Relaxed surfaces of GaSe (Iba2)

Miller indices refer to the conventional cell with roughly a = 12.2 Å, b = 6.1 Å, c = 10.1 Å. A slab's termination, or an adsorbate's site, needn't be the most stable one. Unless it was free, the lattice is the bulk crystal's, which may come from another functional.

A (100) slab (16 Ga and 16 Se atoms), relaxed in r2SCAN+rVV10:
32
Lattice="6.043 0 0 0 10.0108 0 0 0 23.7612" pbc="T T F"
Se 4.896 3.317 6.762
Se 1.147 8.322 6.762
Ga 1.037 3.856 7.503
Ga 5.006 8.861 7.503
Se 1.841 1.534 7.568
Se 4.202 6.539 7.568
Ga 4.296 1.244 7.772
Ga 1.747 6.25 7.772
Ga 1.232 1.151 9.938
Ga 4.811 6.156 9.938
Se 4.839 1.577 10.173
Se 1.204 6.582 10.173
Se 1.759 3.469 10.564
Se 4.284 8.474 10.564
Ga 4.226 3.873 10.703
Ga 1.817 8.878 10.703
Ga 1.817 3.873 13.058
Ga 4.226 8.878 13.058
Se 4.284 3.469 13.197
Se 1.759 8.474 13.197
Se 1.204 1.577 13.588
Se 4.839 6.582 13.588
Ga 4.811 1.151 13.823
Ga 1.232 6.156 13.823
Ga 1.747 1.244 15.99
Ga 4.296 6.25 15.99
Se 4.202 1.534 16.194
Se 1.841 6.539 16.194
Ga 5.006 3.856 16.258
Ga 1.037 8.861 16.258
Se 1.147 3.317 16.999
Se 4.896 8.322 16.999

A (100) slab (16 Ga and 16 Se atoms), relaxed in r2SCAN+rVV10:
32
Lattice="6.043 0 0 0 10.0108 0 0 0 23.866" pbc="T T F"
Se 4.191 1.624 7.054
Se 1.851 6.63 7.054
Se 1.212 3.472 7.59
Se 4.831 8.478 7.59
Ga 1.971 1.147 7.751
Ga 4.072 6.152 7.751
Ga 4.79 3.766 7.872
Ga 1.253 8.771 7.872
Ga 1.156 3.852 10.04
Ga 4.887 8.857 10.04
Se 4.781 3.453 10.379
Se 1.262 8.458 10.379
Se 1.826 1.543 10.596
Se 4.217 6.549 10.596
Ga 4.274 1.124 10.794
Ga 1.769 6.129 10.794
Ga 1.253 1.124 13.072
Ga 4.79 6.129 13.072
Se 4.847 1.543 13.27
Se 1.196 6.549 13.27
Se 1.759 3.453 13.487
Se 4.284 8.458 13.487
Ga 4.178 3.852 13.826
Ga 1.865 8.857 13.826
Ga 1.768 3.766 15.994
Ga 4.275 8.771 15.994
Ga 4.993 1.147 16.115
Ga 1.05 6.152 16.115
Se 4.233 3.472 16.276
Se 1.81 8.478 16.276
Se 1.17 1.624 16.812
Se 4.873 6.63 16.812

A (310) slab (32 Ga and 32 Se atoms), relaxed in r2SCAN+rVV10:
64
Lattice="10.0108 0 0 -5.0054 10.9269 0 0 0 27.6436" pbc="T T F"
Se 5.513 3.754 7.228
Ga 2.141 10.392 7.415
Ga 3.264 3.809 7.861
Se -1.697 6.596 7.909
Se 1.861 5.705 8.006
Se -0.678 10.375 8.021
Ga 6.184 5.88 8.616
Se 1.886 2.18 8.823
Ga 3.904 6.759 8.95
Se 8.238 1.507 9.085
Ga -1.146 8.417 9.434
Ga 6.08 2.509 9.45
Se 3.164 8.873 9.598
Ga 4.081 1.147 9.68
Ga 1.139 4.296 10.119
Se -3.469 8.742 10.29
Se 6.574 4.574 10.679
Ga 0.992 8.616 10.686
Se 3.402 4.629 11.131
Ga -1.098 4.512 11.299
Ga 8.704 0.667 11.362
Ga -4.009 10.637 11.829
Se 3.301 0.584 11.897
Se 1.424 10.815 11.903
Ga 6.242 7.409 12.384
Se -1.436 6.646 12.59
Ga 3.918 6.554 12.738
Se 1.595 7.255 12.677
Se 8.454 2.664 12.892
Ga 3.804 2.796 12.919
Se 1.483 3.022 13.684
Ga 6.178 2.957 13.725
Ga 1.173 9.379 13.919
Se -3.523 9.315 13.959
Ga -1.202 9.541 14.725
Se 3.449 9.672 14.752
Ga -1.087 5.782 14.906
Se 6.601 5.081 14.967
Se 3.57 5.69 15.053
Ga 1.236 4.927 15.26
Se 3.301 0.826 15.746
Se 6.429 1.521 15.74
Ga 0.997 1.699 15.815
Ga 8.704 0.742 16.281
Ga 3.908 7.825 16.345
Se -1.603 7.707 16.512
Ga 5.998 3.72 16.957
Se 1.569 7.762 16.964
Se 1.536 3.594 17.354
Ga 6.144 8.04 17.525
Ga 4.081 0.262 17.964
Se 8.169 3.463 18.046
Ga 3.859 3.92 18.21
Ga 1.075 9.827 18.193
Se 3.232 10.829 18.559
Ga -1.102 5.577 18.694
Se -3.119 10.156 18.821
Ga 1.178 6.456 19.028
Se 4.328 1.961 19.623
Se 6.867 6.631 19.638
Se 3.308 5.74 19.735
Ga -1.741 8.527 19.783
Ga 7.147 1.944 20.229
Se 0.507 8.582 20.416

A (110) slab (16 Ga and 16 Se atoms), relaxed in r2SCAN+rVV10 with the first 12 atoms held:
32
Lattice="8.4508 0 0 -2.5215 8.0659 0 0 0 24.1259" pbc="T T F"
Ga 7.858 1.872 10.521
Se 2.489 6.298 10.607
Ga 5.741 0.564 10.777
Se 0.115 4.203 10.79
Ga 4.092 4.64 11.578
Se 1.369 0.909 11.74
Se 5.677 6.327 12.385
Ga 3.016 2.567 12.474
Ga -0.61 5.233 12.946
Se 4.706 0.828 13.034
Se 6.749 3.166 13.679
Ga 1.047 6.879 13.841
Se 4.06 6.517 6.915
Se 0.245 5.346 7.254
Ga 3.912 4.132 7.479
Ga 2.096 6.721 8.11
Se 0.234 1.475 8.211
Ga 1.651 3.518 8.411
Se 4.001 0.913 8.855
Ga -1.194 5.668 9.235
Ga 1.779 0.012 9.476
Se 5.432 4.042 9.501
Se 1.698 3.219 14.575
Ga 5.475 7.132 14.696
Ga -0.171 1.538 14.791
Se 3.159 6.432 15.443
Ga 3.629 2.879 15.93
Ga 5.895 3.811 15.877
Se -1.653 5.947 16.321
Ga 5.405 0.4 16.584
Se 3.201 0.87 17.106
Se 7.13 1.952 17.09
